Relaxed crystal structures

ErMoO4Cl (C2/m), relaxed in r2SCAN+rVV10:
{"group": "C2/m", "cell": {"a": 10.132, "b": 7.123, "c": 6.747, "beta": 107.51}, "sites": [["Er", "4i", 0.2223, 0, 0.1075], ["Mo", "4i", 0.3629, 0, 0.7309], ["O", "4i", 0.2964, 0, 0.4617], ["O", "4i", 0.4561, 0, 0.197], ["O", "8j", 0.2016, 0.3088, 0.154], ["Cl", "4i", 0.0078, 0, 0.7615]]}

Ta2Mo2O11 (R-3m), relaxed in r2SCAN+rVV10:
{"group": "R-3m", "cell": {"a": 5.639, "c": 24.922}, "sites": [["Ta", "6c", 0, 0, 0.373], ["Mo", "6c", 0, 0, 0.1158], ["O", "6c", 0, 0, 0.1841], ["O", "9e", 0.5, 0, 0], ["O", "18h", 0.1719, 0.3438, 0.0915]]}

WMoO6 (P21/c), relaxed in r2SCAN+rVV10:
{"group": "P2_1/n", "cell": {"a": 7.339, "b": 7.319, "c": 7.61, "beta": 92.06}, "sites": [["Mo", "4e", 0.2691, 0.0169, 0.2914], ["W", "4e", 0.2337, 0.0126, 0.7867], ["O", "4e", 0.0032, 0.0435, 0.2041], ["O", "4e", 0.9956, 0.4541, 0.206], ["O", "4e", 0.2894, 0.2562, 0.3032], ["O", "4e", 0.199, 0.2544, 0.7184], ["O", "4e", 0.2945, 0.0489, 0.0081], ["O", "4e", 0.2921, 0.4615, 0.9962]]}

Ta2Mo3O14 (R-3m), relaxed in r2SCAN+rVV10:
{"group": "R-3m", "cell": {"a": 5.558, "c": 31.698}, "sites": [["Ta", "6c", 0, 0, 0.398], ["Mo", "3a", 0, 0, 0], ["Mo", "6c", 0, 0, 0.2074], ["O", "6c", 0, 0, 0.1536], ["O", "18h", 0.1603, 0.8397, 0.4395], ["O", "18h", 0.1623, 0.8377, 0.0341]]}

Ta2WMo2O14 (R-3m), relaxed in r2SCAN+rVV10:
{"group": "R-3m", "cell": {"a": 5.56, "c": 31.706}, "sites": [["Ta", "6c", 0, 0, 0.3981], ["W", "3a", 0, 0, 0], ["Mo", "6c", 0, 0, 0.2073], ["O", "6c", 0, 0, 0.1536], ["O", "18h", 0.1603, 0.8397, 0.4396], ["O", "18h", 0.1625, 0.8375, 0.0342]]}

Ta2WMo2O14 (C2/m), relaxed in r2SCAN+rVV10:
{"group": "C2/m", "cell": {"a": 9.488, "b": 5.55, "c": 10.815, "beta": 106.24}, "sites": [["Ta", "4i", 0.3917, 0, 0.194], ["W", "2a", 0, 0, 0], ["Mo", "4i", 0.2019, 0, 0.6231], ["O", "4i", 0.1782, 0, 0.4611], ["O", "4i", 0.1816, 0, 0.1316], ["O", "4i", 0.3902, 0, 0.7141], ["O", "8j", 0.0767, 0.2434, 0.9127], ["O", "8j", 0.1153, 0.2587, 0.6668]]}

Nb2WMo2O14 (C2/m), relaxed in r2SCAN+rVV10:
{"group": "C2/m", "cell": {"a": 9.475, "b": 5.554, "c": 10.789, "beta": 106.23}, "sites": [["Nb", "4i", 0.3913, 0, 0.1938], ["W", "2a", 0, 0, 0], ["Mo", "4i", 0.2015, 0, 0.6231], ["O", "4i", 0.1799, 0, 0.4609], ["O", "4i", 0.1804, 0, 0.1333], ["O", "4i", 0.3893, 0, 0.7164], ["O", "8j", 0.0787, 0.2435, 0.9137], ["O", "8j", 0.1137, 0.2583, 0.6658]]}

Nb2WMo2O14 (C2/c), relaxed in r2SCAN+rVV10:
{"group": "C2/c", "cell": {"a": 9.467, "b": 5.549, "c": 20.92, "beta": 99.71}, "sites": [["Nb", "8f", 0.2082, 0.2156, 0.3479], ["W", "4e", 0, 0.7179, 0.25], ["Mo", "8f", 0.1054, 0.1929, 0.0601], ["O", "8f", 0.0309, 0.1892, 0.3907], ["O", "8f", 0.0428, 0.2163, 0.9787], ["O", "8f", 0.1124, 0.303, 0.6826], ["O", "8f", 0.123, 0.0645, 0.7948], ["O", "8f", 0.1236, 0.4475, 0.2915], ["O", "8f", 0.2083, 0.4528, 0.0827], ["O", "8f", 0.2282, 0.0568, 0.5805]]}

CrMoO6 (P21/c), relaxed in r2SCAN+rVV10:
{"group": "P2_1/n", "cell": {"a": 6.367, "b": 7.511, "c": 8.825, "beta": 93.78}, "sites": [["Mo", "4e", 0.2463, -0.0373, 0.2779], ["Cr", "4e", 0.2627, -0.0535, 0.8623], ["O", "4e", -0.0364, 0.0541, 0.2537], ["O", "4e", 0.9619, 0.456, 0.2736], ["O", "4e", 0.3068, 0.2436, 0.2868], ["O", "4e", 0.1695, 0.2517, 0.5985], ["O", "4e", 0.2253, 0.0475, 0.0191], ["O", "4e", 0.2181, 0.4337, 1.0347]]}

Ta2WMo2O14 (Pmn21), relaxed in r2SCAN+rVV10:
{"group": "Pmn2_1", "cell": {"a": 35.031, "b": 3.897, "c": 3.861}, "sites": [["W", "2a", 0, 0.9266, 0.0473], ["Mo", "4b", 0.1055, 0.0758, 0.0665], ["Ta", "4b", 0.212, 0.9613, -0.0244], ["O", "2a", 0, 0.4758, 0.0099], ["O", "2a", 0, -0.0312, 0.5058], ["O", "4b", 0.053, -0.0038, -0.0058], ["O", "4b", 0.1053, 0.5161, 0.0201], ["O", "4b", 0.1058, 0.0243, 0.5119], ["O", "4b", 0.1582, -0.0028, -0.009], ["O", "4b", 0.2126, 0.4875, -0.0293], ["O", "4b", 0.2263, -0.0053, 0.4745]]}

Ta2WMo2O14 (P-1), relaxed in r2SCAN+rVV10:
{"group": "P-1", "cell": {"a": 5.588, "b": 5.478, "c": 10.556, "alpha": 86.92, "beta": 104.89, "gamma": 121.74}, "sites": [["W", "1a", 0, 0, 0], ["Ta", "2i", 0.7775, 0.3621, 0.1969], ["Mo", "2i", 0.4197, 0.2565, 0.6144], ["O", "2i", 0.3596, 0.2396, 0.4455], ["O", "2i", 0.3597, 0.153, 0.1336], ["O", "2i", 0.7905, 0.4132, 0.7087], ["O", "2i", 0.154, 0.3636, 0.9292], ["O", "2i", 0.1568, 0.881, 0.8941], ["O", "2i", 0.224, 0.3772, 0.6753], ["O", "2i", 0.2569, 0.891, 0.6497]]}

Ta2WMo2O14 (P1), relaxed in r2SCAN+rVV10:
{"group": "P1", "cell": {"a": 5.396, "b": 5.474, "c": 10.528, "alpha": 92.94, "beta": 102.49, "gamma": 117.75}, "sites": [["Ta", "1a", 0, 0, 0], ["Ta", "1a", 0.2195, 0.589, 0.8089], ["W", "1a", 0.4449, 0.1695, 0.6053], ["Mo", "1a", 0.6422, 0.7509, 0.4151], ["Mo", "1a", 0.8002, 0.4161, 0.1884], ["O", "1a", 0.0161, 0.971, 0.5026], ["O", "1a", 0.0553, 0.3093, 0.9116], ["O", "1a", 0.0569, 0.8052, 0.8652], ["O", "1a", 0.369, 0.3624, 0.7213], ["O", "1a", 0.3744, 0.8677, 0.6851], ["O", "1a", 0.429, 0.1999, 0.0951], ["O", "1a", 0.4523, 0.4344, 0.4778], ["O", "1a", 0.4762, 0.9531, 0.4491], ["O", "1a", 0.5742, 0.7009, 0.2455], ["O", "1a", 0.5844, 0.7955, 0.9367], ["O", "1a", 0.8365, 0.3601, 0.6612], ["O", "1a", 0.8635, 0.4676, 0.3577], ["O", "1a", 0.9642, 0.2127, 0.1565], ["O", "1a", 0.9915, 0.7272, 0.1238]]}
